Relaxed structures: P-4m2 AlGaAs2(100) [zincblende (110)] on Fm-3m SrF2(110)

1 cell of AlGaAs2(100) on 1 of SrF2(110), with [010] along [1-10]; the film is strained by +2.2% and +1.8% in the plane and −0.9% along its normal. The learned potential PET-MAD placed the film on the substrate, for up to three pairs of terminations. DFT then relaxed up to 6 Å on each side of the interface, with the rest of the substrate held and the rest of the film rigid, and the same atoms of each slab alone.

The interface (6 Al, 12 As, 18 F, 6 Ga and 9 Sr atoms), relaxed in r2SCAN+rVV10:
51
Lattice="4.0827 0 0 0 5.7739 0 0 0 53.76" pbc="T T F"
F 2.042 1.354 6.614
F 2.042 4.419 6.606
Sr 0 0 6.742
Sr 2.04 2.887 8.566
F 0.001 1.447 8.654
F 0.001 4.326 8.652
Sr 4.082 0 10.69
F 2.042 1.446 10.656
F 2.042 4.326 10.655
F 0 1.444 12.712
Sr 2.041 2.887 12.712
F 0 4.33 12.712
Sr 0 0 14.753
F 2.041 1.444 14.753
F 2.041 4.33 14.753
F 0 1.444 16.794
Sr 2.041 2.887 16.794
F 0 4.33 16.794
F 2.042 4.327 18.809
Sr 0.001 5.765 18.844
F 2.042 1.438 18.861
F 0.001 4.253 20.754
Sr 2.042 2.907 20.859
F 0.001 1.417 21.023
F 2.043 4.647 22.445
Sr 0.002 5.655 22.946
F 2.044 1.29 23.674
As 0.003 3.415 25.088
Al 2.044 2.124 25.277
As 2.045 0.44 27.078
Ga 0.004 4.786 27.116
Al 2.045 1.907 29.074
As 0.004 3.326 29.096
As 2.046 0.454 31.066
Ga 0.003 4.792 31.066
Al 2.046 1.908 33.046
As 0.006 3.318 33.045
As 2.046 0.454 35.025
Ga 0.003 4.792 35.025
Al 2.046 1.908 37.004
As 0.006 3.318 37.004
As 2.046 0.454 38.983
Ga 0.003 4.792 38.983
Al 2.046 1.908 40.963
As 0.006 3.318 40.962
Ga 0.008 4.804 42.922
As 2.05 0.471 42.956
As 0.009 3.308 44.905
Al 2.052 1.896 45.004
Ga 0.006 5.207 46.421
As 2.049 0.593 47.098

The strained slab of P-4m2 AlGaAs2(100) [zincblende (110)] alone (6 Al, 12 As and 6 Ga atoms), relaxed in r2SCAN+rVV10:
24
Lattice="4.0827 0 0 0 5.7739 0 0 0 35.84" pbc="T T F"
As 0.006 3.472 6.825
Al 2.047 2.307 7.479
Ga 0.007 4.763 8.933
As 2.048 0.417 9.003
Al 2.048 1.901 10.999
As 0.006 3.334 10.973
As 2.048 0.437 12.971
Ga 0.005 4.775 12.971
Al 2.047 1.891 14.95
As 0.007 3.301 14.95
As 2.048 0.437 16.929
Ga 0.005 4.775 16.93
Al 2.047 1.891 18.909
As 0.007 3.301 18.909
As 2.048 0.437 20.888
Ga 0.005 4.775 20.888
Al 2.047 1.891 22.868
As 0.007 3.301 22.867
Ga 0.01 4.787 24.827
As 2.052 0.454 24.861
As 0.011 3.29 26.81
Al 2.053 1.879 26.909
Ga 0.007 5.189 28.325
As 2.051 0.576 29.003

The interface (6 Al, 12 As, 18 F, 6 Ga and 9 Sr atoms), relaxed in r2SCAN+rVV10:
51
Lattice="4.0827 0 0 0 5.7739 0 0 0 53.76" pbc="T T F"
F 2.042 1.354 6.637
F 2.042 4.419 6.63
Sr 0 0 6.765
Sr 2.04 2.887 8.589
F 0.001 1.447 8.677
F 0.001 4.326 8.675
Sr 4.082 0 10.713
F 2.042 1.446 10.679
F 2.042 4.326 10.678
F 0 1.444 12.735
Sr 2.041 2.887 12.735
F 0 4.33 12.735
Sr 0 0 14.776
F 2.041 1.444 14.776
F 2.041 4.33 14.776
F 0 1.444 16.817
Sr 2.041 2.887 16.817
F 0 4.33 16.817
F 2.042 4.322 18.841
F 2.042 1.439 18.874
Sr 0 5.766 18.855
F 0 4.28 20.796
Sr 2.042 2.9 20.909
F 0 1.429 20.97
F 2.042 4.593 22.55
Sr 0.001 5.709 22.885
F 2.042 1.374 23.427
As 0.001 3.423 25.011
Ga 2.042 2.164 25.294
As 2.042 0.408 27.018
Al 0.001 4.759 27.043
Ga 2.042 1.888 29.018
As 0.001 3.314 29.035
As 2.043 0.42 31.003
Al 0 4.783 31.003
Ga 2.04 1.894 32.982
As 0 3.33 32.982
As 2.043 0.42 34.962
Al 0 4.783 34.962
Ga 2.04 1.894 36.941
As 0 3.33 36.941
As 2.043 0.42 38.92
Al 0 4.783 38.92
Ga 2.04 1.894 40.899
As 0 3.33 40.899
As 2.042 0.448 42.889
Al 0.001 4.798 42.869
Ga 2.048 1.885 44.928
As 0.005 3.315 44.854
Al 4.081 5.196 46.391
As 2.041 0.593 47.033

The strained slab of P-4m2 AlGaAs2(100) [zincblende (110)] alone (6 Al, 12 As and 6 Ga atoms), relaxed in r2SCAN+rVV10:
24
Lattice="4.0827 0 0 0 5.7739 0 0 0 35.84" pbc="T T F"
As 4.082 3.424 6.836
Ga 2.041 2.268 7.518
Al 0 4.728 8.931
As 2.041 0.369 9.026
Ga 2.041 1.868 11.013
As 4.082 3.303 10.975
As 2.039 0.384 12.973
Al 4.08 4.748 12.973
Ga 2.037 1.859 14.952
As 4.08 3.295 14.952
As 2.039 0.384 16.931
Al 4.08 4.748 16.931
Ga 2.037 1.859 18.91
As 4.08 3.295 18.91
As 2.039 0.384 20.89
Al 4.08 4.748 20.89
Ga 2.037 1.859 22.869
As 4.08 3.295 22.869
Al 4.08 4.763 24.838
As 2.039 0.413 24.859
As 0.002 3.28 26.823
Ga 2.045 1.85 26.898
Al 4.077 5.16 28.361
As 2.038 0.558 29.003
